Relaxed structures: Im-3m Li(110) on Im-3m Fe(110)

4 cells of Li(110) on 6 of Fe(110), with [1-10] along [1-1-1]; the film is strained by +0.7% and +0.7% in the plane and −0.4% along its normal. The learned potential PET-MAD placed the film on the substrate, for up to three pairs of terminations. DFT then relaxed up to 6 Å on each side of the interface, with the rest of the substrate held and the rest of the film rigid, and the same atoms of each slab alone.

The strained slab of Im-3m Li(110) alone (Li20), relaxed in r2SCAN+rVV10:
20
Lattice="-4.9449 0 0 0 -6.9932 0 0 0 23.04" pbc="T T F"
Li -0.446 -5.834 6.759
Li -2.918 -4.085 6.759
Li -0.446 -2.337 6.759
Li -2.918 -0.589 6.759
Li -2.909 -5.836 9.112
Li -0.437 -4.088 9.112
Li -2.909 -2.339 9.112
Li -0.437 -0.591 9.112
Li -0.434 -5.839 11.517
Li -2.906 -4.091 11.517
Li -0.434 -2.343 11.517
Li -2.906 -0.594 11.517
Li -2.909 -5.837 13.926
Li -0.436 -4.088 13.926
Li -2.909 -2.34 13.926
Li -0.436 -0.592 13.926
Li -0.444 -5.835 16.281
Li -2.917 -4.086 16.281
Li -0.444 -2.338 16.281
Li -2.917 -0.59 16.281
